Relaxed surfaces of Ta (Im-3m)

Miller indices refer to the conventional cell with roughly a = 3.3 Å. A slab's termination, or an adsorbate's site, needn't be the most stable one. Unless it was free, the lattice is the bulk crystal's, which may come from another functional.

A (110) slab (Ta4), relaxed in r2SCAN:
4
Lattice="2.8621 0 0 -0.954 2.6984 0 0 0 21.9106" pbc="T T F"
Ta 0 0 7.561
Ta 0.954 1.349 9.789
Ta 0 0 12.121
Ta 0.954 1.349 14.35

A (110) slab with H added as an adsorbate (HTa24), relaxed in r2SCAN with the first 12 atoms held:
25
Lattice="3.8161 5.3967 0 -6.6781 2.6984 0 0 0 21.9106" pbc="T T F"
Ta 0 0 6.311
Ta -3.816 2.698 6.311
Ta -0.954 2.698 6.311
Ta 1.908 2.698 6.311
Ta -1.908 5.397 6.311
Ta 0.954 5.397 6.311
Ta -1.908 1.349 8.539
Ta 0.954 1.349 8.539
Ta -2.862 4.048 8.539
Ta 0 4.048 8.539
Ta 2.862 4.048 8.539
Ta -0.954 6.746 8.539
Ta -3.816 2.7 10.878
Ta -0.95 2.696 10.856
Ta -4.763 5.389 10.854
Ta -1.907 5.393 10.875
Ta 0.958 5.393 10.868
Ta -2.852 8.09 10.877
Ta -1.889 1.363 13.076
Ta -5.704 4.029 13.13
Ta 0 4.019 13.074
Ta -2.867 4.073 13.109
Ta -3.799 6.74 13.124
Ta -0.928 6.704 13.085
H -0.524 0.37 14.161

A (110) slab with H added as an adsorbate (HTa24), relaxed in r2SCAN with the first 12 atoms held:
25
Lattice="3.8161 5.3967 0 -6.6781 2.6984 0 0 0 21.9106" pbc="T T F"
Ta 0 0 6.311
Ta -3.816 2.698 6.311
Ta -0.954 2.698 6.311
Ta 1.908 2.698 6.311
Ta -1.908 5.397 6.311
Ta 0.954 5.397 6.311
Ta -1.908 1.349 8.539
Ta 0.954 1.349 8.539
Ta -2.862 4.048 8.539
Ta 0 4.048 8.539
Ta 2.862 4.048 8.539
Ta -0.954 6.746 8.539
Ta 1.908 2.698 10.832
Ta 0 0 10.875
Ta -3.823 2.698 10.875
Ta -0.955 2.696 10.876
Ta -1.908 5.399 10.876
Ta 0.961 5.397 10.875
Ta -1.9 1.349 13.094
Ta 0.965 1.364 13.115
Ta 0.015 4.034 13.089
Ta 2.851 4.033 13.115
Ta -2.877 4.061 13.089
Ta -0.962 6.746 13.094
H 0 0 14.228

A (110) slab with OH added as an adsorbate (HOTa24), relaxed in r2SCAN with the first 12 atoms held:
26
Lattice="3.8161 5.3967 0 -6.6781 2.6984 0 0 0 21.9106" pbc="T T F"
Ta 0 0 6.311
Ta -3.816 2.698 6.311
Ta -0.954 2.698 6.311
Ta 1.908 2.698 6.311
Ta -1.908 5.397 6.311
Ta 0.954 5.397 6.311
Ta -1.908 1.349 8.539
Ta 0.954 1.349 8.539
Ta -2.862 4.048 8.539
Ta 0 4.048 8.539
Ta 2.862 4.048 8.539
Ta -0.954 6.746 8.539
Ta 1.903 2.697 10.831
Ta -0.003 0.007 10.887
Ta -3.824 2.707 10.872
Ta -0.963 2.706 10.867
Ta -1.919 5.404 10.875
Ta 0.947 5.401 10.867
Ta -1.958 1.379 13.105
Ta 0.966 1.41 13.145
Ta 2.818 4.01 13.132
Ta -2.895 4.061 13.12
Ta -0.019 4.067 13.06
Ta -0.932 6.747 13.083
O -0.426 0.296 14.434
H -0.475 0.321 15.396

A (110) slab with OH added as an adsorbate (HOTa24), relaxed in r2SCAN with the first 12 atoms held:
26
Lattice="3.8161 5.3967 0 -6.6781 2.6984 0 0 0 21.9106" pbc="T T F"
Ta 0 0 6.311
Ta -3.816 2.698 6.311
Ta -0.954 2.698 6.311
Ta 1.908 2.698 6.311
Ta -1.908 5.397 6.311
Ta 0.954 5.397 6.311
Ta -1.908 1.349 8.539
Ta 0.954 1.349 8.539
Ta -2.862 4.048 8.539
Ta 0 4.048 8.539
Ta 2.862 4.048 8.539
Ta -0.954 6.746 8.539
Ta 1.908 2.698 10.812
Ta 0 0 10.879
Ta -3.819 2.7 10.873
Ta -0.954 2.697 10.881
Ta -1.908 5.399 10.881
Ta 0.957 5.395 10.873
Ta -1.937 1.34 13.108
Ta 0.995 1.42 13.122
Ta -2.868 4.03 13.097
Ta 0.006 4.065 13.097
Ta -3.857 6.676 13.122
Ta -0.925 6.755 13.108
O 0 0 14.422
H 0 0 15.386
